Relaxed structures: amorphous W52N27Si21

A learned potential made each cell by melting and quenching, and DFT then relaxed it at 0 K.

A cell of the glass, with its volume free (N26Si21W51), relaxed in r2SCAN:
98
Lattice="10.9773 0 0 0 10.9773 0 0 0 10.9773" pbc="T T T"
Si 8.172 3.598 0.002
W 4.286 1.395 0.33
N 8.167 9.377 0.335
N 5.855 10.962 0.28
N 8.424 1.939 0.408
W 10.193 9.928 0.488
N 10.799 7.944 0.961
W 0.5 4.116 1.11
N 7.66 4.377 1.446
Si 2.403 10.156 1.388
W 1.363 1.406 1.543
W 6.049 5.847 1.495
N 7.576 7.254 1.603
W 3.001 3.823 1.823
Si 7.242 8.943 1.802
Si 2.483 6.26 1.857
W 9.372 1.124 2.07
Si 9.127 5.22 2.073
W 3.898 8.258 2.175
W 5.365 10.503 2.226
W 5.752 3.479 2.559
W 0.967 8.062 2.557
N 9.619 10.19 2.59
Si 3.803 1.499 2.723
N 10.429 4.309 2.845
N 5.37 7.023 2.87
Si 6.994 1.324 3.214
W 8.62 7.149 3.47
W 0.46 2.746 3.586
W 4.085 5.591 3.671
N 10.603 6.972 3.716
W 1.03 5.457 3.814
N 9.606 1.83 3.86
W 7.962 9.916 3.913
W 2.709 10.5 3.938
N 0.94 9.386 4.009
N 3.493 8.544 4.131
W 10.703 10.922 4.192
Si 6.796 5.619 4.255
W 5.656 8.224 4.428
W 3.043 3.065 4.482
Si 5.276 10.744 4.721
W 6.282 3.32 5.148
W 10.837 8.291 5.357
Si 7.489 0.937 5.516
Si 9.4 5.229 5.518
Si 1.459 1.445 5.559
N 8.356 3.73 5.56
W 9.845 2.15 5.772
N 4.478 2.636 5.848
Si 2.725 5.328 5.762
W 3.171 7.801 5.894
W 8.313 7.624 5.97
W 5.323 5.903 6.334
W 0.558 4.122 6.356
N 5.28 8.003 6.37
Si 3.085 10.653 6.422
W 6.706 9.731 6.588
W 9.352 10.442 6.561
N 1.138 8.512 6.711
W 5.261 1.086 6.827
W 3.002 2.889 7.26
N 6.297 4.221 7.315
W 8.492 3.743 7.61
N 10.233 2.799 7.815
W 0.714 1.419 7.922
W 9.499 6.175 7.91
Si 7.748 0.846 8.06
W 3.033 5.29 8.222
W 2.276 9.015 8.231
W 4.816 8.323 8.285
Si 7.954 8.345 8.325
N 4.848 6.27 8.391
W 10.54 8.609 8.407
W 6.939 5.769 8.607
Si 0.922 6.509 8.639
W 3.531 0.513 8.706
W 5.995 2.72 8.773
Si 5.926 10.509 8.947
N 4.086 3.65 9.025
W 0.253 4.079 9.068
Si 9.909 10.924 9.052
N 7.507 3.942 9.439
N 3.331 8.108 9.706
W 2.348 2.766 10.032
W 1.442 10.906 10.201
N 6.553 6.307 10.491
W 4.446 6.6 10.47
W 7.861 0.258 10.557
Si 2.089 5.372 10.611
W 8.193 7.442 10.588
W 10.499 1.844 10.702
N 9.894 4.012 10.66
W 4.219 9.665 10.69
Si 4.528 4.05 10.805
W 10.441 6.237 10.805
N 5.696 2.739 10.902
W 1.662 8.141 10.911

A cell of the glass, with its volume free (N28Si21W53), relaxed in r2SCAN:
102
Lattice="11.114 0 0 0 11.114 0 0 0 11.114" pbc="T T T"
N 6.597 4.773 0.047
W 7.492 0.424 0.523
W 9.798 6.328 0.544
Si 3.742 6.535 0.618
W 3.574 9.682 0.938
W 10.167 0.045 1.017
Si 1.827 0.489 1.043
Si 10.62 8.632 0.951
N 5.631 1.171 1.088
W 6.551 3.004 1.173
W 7.294 5.977 1.517
W 8.218 8.927 1.465
W 0.374 2.597 1.592
W 2.621 4.369 1.625
N 4.609 3.597 1.714
W 5.559 7.786 2.054
W 1.425 9.353 2.337
W 5.859 10.52 2.423
W 8.901 2.428 2.547
N 10.288 3.85 2.722
W 0.309 5.529 2.696
W 2.687 6.967 2.7
W 5.044 5.256 2.875
Si 9.112 6.938 2.998
Si 8.48 11.003 3.036
N 0.754 7.537 3.326
W 0.336 0.57 3.357
W 10.255 9.099 3.445
W 4.537 2.571 3.484
Si 3.831 9.045 3.472
Si 1.957 2.579 3.571
W 2.989 0.194 3.678
N 5.052 0.657 3.849
Si 6.95 3.617 3.826
W 7.375 8.872 4.054
W 9.257 4.689 4.282
W 6.998 6.214 4.34
W 2.833 4.788 4.442
N 8.595 1.16 4.609
W 4.553 7.189 4.898
W 6.567 1.02 5.04
W 1.553 7.323 5.151
N 4.128 3.422 5.287
N 10.979 0.762 5.423
N 10.819 8.749 5.459
N 10.272 3.58 5.561
W 9.449 10.373 5.567
Si 1.591 0.393 5.716
Si 9.742 1.974 5.717
W 9.183 7.523 5.743
N 8.314 5.707 5.892
W 0.657 4.86 5.999
W 3.171 9.406 5.993
N 5.142 8.796 6.095
W 2.644 2.498 6.371
Si 5.299 2.755 6.413
W 7.01 9.353 6.627
Si 3.347 5.838 6.747
N 6.253 0.124 6.757
W 7.442 4.216 6.819
N 1.739 8.41 6.961
N 1.011 3.176 7.284
W 0.03 9.374 7.398
N 8.162 7.835 7.463
N 10.745 5.708 7.628
N 8.784 10.668 7.635
Si 8.64 1.393 7.743
Si 2.608 0.292 7.923
W 4.739 7.853 7.913
Si 6.885 6.734 8.02
W 1.339 6.772 8.049
N 3.695 9.936 7.993
W 5.257 4.759 8.13
N 8.744 4.194 8.231
W 10.697 3.723 8.439
W 5.373 11.043 8.487
W 2.367 4.148 8.562
W 9.829 7.329 8.638
N 1.088 10.885 8.588
W 4.072 2.152 8.75
N 9.819 1.932 8.93
Si 6.563 2.425 8.895
Si 3.386 6.263 9.421
N 0.434 8.125 9.38
W 8.661 9.952 9.52
W 8.013 5.223 9.698
Si 3.489 9.017 9.65
N 6.889 10.804 9.787
W 0.279 1.306 10.093
N 10.38 10.645 10.151
W 5.753 6.564 10.331
N 7.327 2.251 10.489
Si 8.001 7.701 10.462
W 1.137 9.763 10.451
W 0.612 4.428 10.716
W 5.846 9.269 10.7
Si 2.442 2.577 10.799
W 4.48 4.167 10.762
W 9.242 2.643 10.933
N 9.636 4.515 10.931
Si 4.374 0.747 11.035
W 1.265 7.071 11.067

A cell of the glass, with its volume free (N26Si21W51), relaxed in r2SCAN:
98
Lattice="10.9186 0 0 0 10.9186 0 0 0 10.9186" pbc="T T T"
Si 10.653 7.187 0.134
N 8.569 4.288 0.229
W 6.582 8.168 0.213
N 10.274 10.494 0.216
W 1.273 9.212 0.401
W 4.19 9.151 0.53
Si 2.774 0.48 0.552
N 7.33 10.057 0.648
W 10.134 1.554 0.747
W 2.292 3.958 0.701
N 4.636 0.277 0.918
N 0.561 2.972 0.861
W 4.458 6.234 0.896
N 2.857 7.704 1.038
W 4.81 3.037 1.071
N 6.552 6.358 1.19
W 8.727 5.784 1.628
W 7.98 3.003 1.732
W 1.528 6.305 1.806
N 10.333 7.178 2.061
N 2.414 0.84 2.232
N 8.595 1.074 2.173
Si 7.71 10.53 2.252
N 0.876 9.566 2.445
N 6.142 2.668 2.63
W 0.126 3.904 2.613
W 6.141 4.836 2.634
Si 3.63 4.728 2.677
Si 5.522 8.82 2.727
Si 10.354 8.747 2.759
N 8.814 9.461 2.944
W 4.301 0.282 3.016
W 2.778 8.887 3.013
N 6.251 10.451 3.231
W 2.668 2.566 3.279
W 9.668 1.915 3.684
N 0.721 2.191 3.696
N 2.637 7.048 3.677
N 6.369 7.827 3.83
W 1.48 0.153 3.933
Si 7.674 6.655 3.89
W 8.632 4.252 4.008
W 10.289 6.332 3.997
W 4.603 6.644 4.033
W 1.779 5.473 4.461
N 10.334 8.364 4.486
W 6.338 2.628 4.627
Si 9.227 9.672 4.624
N 10.29 0.103 4.669
N 1.882 9.269 4.844
Si 3.816 1.476 5.231
W 3.986 4.081 5.187
W 6.142 10.888 5.419
W 6.425 5.115 5.515
W 1.193 2.826 5.633
N 7.944 9.741 5.74
W 3.347 9.97 5.845
W 6.575 7.936 5.956
Si 10.791 4.944 6.142
Si 10.345 1.046 6.167
W 8.7 6.173 6.243
W 0.266 7.847 6.303
N 5.164 9.291 6.254
N 7.002 1.759 6.424
W 8.804 2.96 6.378
Si 4.598 5.914 7.004
W 1.876 0.817 7.133
W 2.2 5.415 7.12
W 5.058 1.499 7.433
Si 3.068 3.093 7.428
Si 2.622 7.86 7.401
W 8.04 0.299 7.527
W 8.681 8.53 7.513
W 6.503 3.752 7.646
Si 10.608 10.198 7.612
W 0.002 3.148 8.183
W 5.999 9.471 8.199
Si 8.806 4.72 8.29
W 6.652 6.553 8.26
W 10.753 6.224 8.463
N 4.598 0.167 8.933
Si 0.809 8.51 8.893
W 3.137 9.674 9.073
Si 1.818 4.354 9.283
Si 4.694 7.545 9.4
N 8.027 0.792 9.474
W 3.252 1.894 9.513
W 4.315 4.838 9.464
N 10.457 1.792 9.569
W 0.799 0.228 9.664
Si 8.633 7.304 9.708
W 8.605 2.697 9.771
Si 5.843 2.784 9.774
W 2.325 6.783 10.035
W 8.688 9.892 10.042
W 6.174 0.299 10.223
W 6.814 5.163 10.465
W 10.631 4.727 10.765

A cell of the glass, with its volume free (N28Si21W53), relaxed in r2SCAN:
102
Lattice="11.1202 0 0 0 11.1202 0 0 0 11.1202" pbc="T T T"
W 9.374 5.893 0.101
W 6.726 6.572 0.09
W 1.918 3.864 0.171
Si 10.966 8.017 0.152
Si 1.286 0.874 0.487
W 8.55 8.74 0.538
W 5.073 3.847 0.602
W 3.773 10.576 0.628
N 7.41 10.594 0.614
W 9.197 0.436 1.041
W 9.73 3.078 1.064
N 0.719 2.386 1.246
N 10.733 4.779 1.23
Si 4.872 8.065 1.28
W 0.911 6.25 1.422
Si 7.374 4.336 1.734
W 0.366 9.966 1.739
Si 4.855 1.46 1.827
N 2.434 9.397 1.879
W 5.935 10.147 1.87
Si 3.026 4.971 2.117
N 9.365 9.738 2.169
Si 7.844 6.848 2.321
W 2.69 2.554 2.407
W 5.34 5.839 2.44
W 2.93 7.452 2.74
W 10.15 7.787 2.654
W 9.77 5.137 3.011
W 2.488 0.056 3.053
W 0.105 1.401 3.111
N 9.261 0.813 3.331
W 8.447 2.638 3.334
W 5.409 3.211 3.592
Si 8.712 10.342 3.698
N 0.639 10.524 3.717
W 5.579 8.059 3.818
N 5.467 10.22 3.811
N 6.727 1.757 4.025
Si 0.861 3.75 4.053
W 7.134 5.256 4.201
W 0.659 6.34 4.354
Si 6.699 0.114 4.514
W 3.161 4.647 4.54
N 3.611 8.351 4.544
N 8.866 4.059 4.563
N 9.558 9.109 4.58
Si 0.24 9.065 4.69
N 2.979 0.184 5
N 4.194 2.913 5.216
W 2.268 2.106 5.405
Si 2.748 7.162 5.501
W 4.331 9.939 5.511
Si 10.932 0.971 5.714
N 6.137 8.263 5.698
N 6.3 4.443 5.928
W 9.759 5.134 5.982
N 6.164 11.069 6.141
N 8.149 6.411 6.244
W 9.32 8.001 6.202
N 3.962 6.117 6.274
N 2.316 3.983 6.535
W 6.087 6.376 6.538
W 1.808 10.621 6.596
Si 9.644 2.589 6.691
W 0.693 7.697 6.792
N 8.037 1.93 6.912
W 4.432 4.188 6.874
Si 0.957 5.127 6.962
N 2.406 1.311 7.352
W 5.934 9.306 7.366
Si 6.658 0.928 7.468
W 7.261 3.724 7.55
N 8.564 9.14 7.648
W 10.39 10.365 7.613
Si 3.497 9.433 7.932
W 3.307 6.947 8.211
W 8.22 5.938 8.343
N 5.508 7.377 8.271
W 1.855 3.03 8.395
Si 10.927 1.472 8.637
W 10.176 4.019 8.647
Si 1.112 8.89 8.896
W 5.462 2.52 8.967
W 9.811 8.019 9.048
W 2 0.269 9.119
W 8.529 1.453 9.101
W 5.632 5.532 9.145
N 10.091 5.994 9.313
W 7.774 9.988 9.317
Si 4.948 11.063 9.303
W 1.111 6.005 9.436
Si 3.608 4.303 9.451
N 0.616 3.95 9.87
W 5.005 8.482 9.877
N 7.045 8.337 10.28
W 10.686 10.486 10.329
W 7.601 3.849 10.382
W 3.549 1.869 10.662
W 6.436 1.1 10.983
N 8.334 2.011 11.068
W 3.618 6.208 11.112
W 2.319 8.483 11.112

A cell of the glass, with its volume free (N26Si21W51), relaxed in r2SCAN:
98
Lattice="11.0058 0 0 0 11.0058 0 0 0 11.0058" pbc="T T T"
N 6.427 2.948 0.013
N 8.771 7.661 0.109
W 1.869 9.826 0.059
Si 7.802 4.064 0.201
W 0.011 0.696 0.447
W 4.176 3.775 0.382
N 5.31 5.49 0.458
Si 0.03 4.969 0.585
N 6.447 10.582 0.569
W 0.998 7.429 0.8
W 7.364 8.846 1.019
W 4.497 10.113 0.988
Si 3.406 7.721 1.276
W 9.612 2.839 1.359
Si 4.328 1.456 1.486
W 1.286 2.926 1.816
W 9.6 6.846 1.815
W 6.383 2.993 2.077
W 10.792 9.604 2.086
W 2.238 5.432 2.2
W 2.072 0.426 2.301
W 4.879 5.835 2.309
Si 9.118 0.49 2.51
Si 8.251 4.755 2.519
W 6.589 0.244 2.585
Si 7.178 6.883 2.674
W 5.129 8.492 2.94
W 3.845 3.177 3.151
W 2.419 9.009 3.214
W 10.686 4.633 3.387
W 8.184 9.053 3.438
W 0.302 7.416 3.772
W 8.313 2.654 3.895
W 4.167 0.062 4.003
N 10.175 9.111 3.954
W 10.839 1.706 4.095
N 1.438 5.653 4.111
Si 2.249 1.703 4.37
Si 5.904 1.881 4.487
Si 5.057 4.95 4.506
W 3.155 6.908 4.463
W 8.953 6.54 4.855
Si 6.135 9.71 4.874
W 6.123 7.045 5.003
W 1.822 3.901 5.111
Si 7.414 4.635 5.131
Si 10.616 10.287 5.1
W 7.95 0.249 5.275
N 3.907 3.952 5.261
W 1.888 10.743 5.688
N 10.781 7.334 5.803
W 3.99 9.038 5.901
W 10.029 3.972 6.037
W 3.988 2.134 6.195
N 9.337 10.002 6.244
Si 9.544 1.654 6.267
W 7.873 8.631 6.347
N 2.92 7.103 6.518
W 7.248 2.619 6.569
W 1.274 8.269 6.58
N 9.144 5.633 6.74
W 0.9 2.04 6.911
N 2.328 3.305 7.026
W 5.629 4.807 7.037
N 6.163 7.046 6.97
W 5.957 0.127 7.18
N 2.405 9.984 7.473
Si 3.476 5.981 7.722
W 9.897 7.217 7.67
N 4.909 9.368 7.837
N 10.126 1.039 7.932
W 7.908 4.835 8.046
Si 6.246 8.336 8.148
W 8.728 10.327 8.168
N 4.312 1.49 8.316
N 10.656 3.663 8.275
W 0.601 10.518 8.449
N 7.945 2.893 8.582
W 3.626 3.635 8.567
W 3.186 8.84 8.831
Si 9.594 2.431 8.911
N 7.116 0.25 8.966
W 5.955 2.523 9.082
Si 0.096 5.232 9.085
N 3.923 6.98 9.149
Si 0.74 7.94 9.24
W 5.488 5.722 9.628
Si 8.163 6.965 9.664
N 6.519 7.617 9.677
N 1.373 0.598 9.877
N 7.607 5.32 10.047
W 2.397 5.817 10.05
W 3.306 1.223 10.12
N 3.722 10.223 10.084
Si 1.918 3.383 10.448
N 9.515 1.835 10.514
W 9.826 9.29 10.461
W 8.097 0.267 10.686

A cell of the glass, with its volume free (N28Si21W53), relaxed in r2SCAN:
102
Lattice="11.1063 0 0 0 11.1063 0 0 0 11.1063" pbc="T T T"
N 9.132 2.928 0.114
N 6.79 5.66 0.186
W 9.982 1.13 0.626
W 11.077 6.172 0.559
W 1.387 8.559 0.59
W 7.162 0.499 0.725
W 1.476 1.647 0.65
W 4.423 7.962 0.837
W 4.284 11.038 1.05
N 0.417 10.734 1.081
Si 0.96 4.044 1.41
N 3.136 9.334 1.385
W 2.604 5.945 1.505
N 10.837 8.038 1.513
W 9.551 9.795 1.462
W 5.771 4.493 1.641
W 7.21 6.836 1.702
W 8.101 2.939 1.94
W 3.404 3.165 1.915
W 6.579 9.546 2.04
N 2.966 1.154 2.084
Si 5.726 1.97 2.215
N 5.188 6.638 2.208
N 8.34 8.404 2.27
Si 9.793 4.834 2.389
N 4.999 10.43 2.9
W 10.913 2.582 3
W 0.365 11.086 3.04
W 2.284 8.285 3.147
W 9.874 7.287 3.168
W 8.903 0.669 3.318
N 2.536 6.127 3.535
W 7.391 5.171 3.812
W 4.465 5.382 3.797
W 1.861 4.079 3.876
N 2.087 10.326 3.874
W 5.895 7.722 4.003
N 0.609 7.807 4.046
W 2.662 1.415 4.052
W 6.277 0.424 4.206
N 3.959 8.155 4.154
W 8.301 9.406 4.212
W 5.012 2.952 4.435
Si 8.839 2.992 4.524
W 4.065 10.104 4.606
W 10.059 5.176 5.049
N 5.889 4.713 5.09
W 1.393 6.337 5.247
Si 8.258 7.11 5.285
W 0.226 2.098 5.497
Si 10.252 10.808 5.46
W 10.508 8.266 5.596
N 6.273 1.922 5.698
W 1.641 10.522 5.91
W 8.173 0.969 6.103
W 3.943 7.458 6.117
W 2.964 3.654 6.201
W 6.237 9.335 6.194
W 4.493 1.001 6.347
N 3.361 5.566 6.444
W 6.248 6.244 6.404
Si 0.617 4.346 6.72
Si 2.146 1.461 7.049
Si 1.563 8.285 6.98
W 9.553 3.384 7.133
W 8.72 9.652 7.249
Si 3.812 9.802 7.166
N 6.298 4.698 7.603
W 9.19 6.613 7.592
W 6.139 2.694 7.725
N 10.262 8.336 7.654
N 8.107 2.192 7.805
W 1.891 6.051 8.008
Si 6.592 10.977 7.982
N 1.286 0.498 8.253
W 4.37 5.24 8.439
Si 7.15 8.157 8.41
Si 11.037 1.617 8.689
Si 3.749 2.727 8.654
N 9.204 4.758 8.789
W 4.784 7.921 8.818
N 3.683 9.911 8.875
W 7.062 5.667 9.236
W 0.327 7.755 9.229
Si 10.894 5.217 9.297
Si 2.208 10.648 9.431
W 4.927 0.712 9.592
N 9.818 0.765 9.623
N 6.807 3.547 9.697
W 8.467 10.335 9.745
W 8.074 1.975 9.821
N 1.142 9.444 9.943
N 0.899 2.395 9.969
W 1.89 4.087 10.108
Si 2.843 6.845 10.215
Si 9.101 7.201 10.216
Si 5.99 9.549 10.548
N 2.94 0.495 10.677
N 9.172 8.862 10.703
Si 5.753 2.716 10.869
Si 4.182 4.804 10.894
W 8.732 4.858 11.104
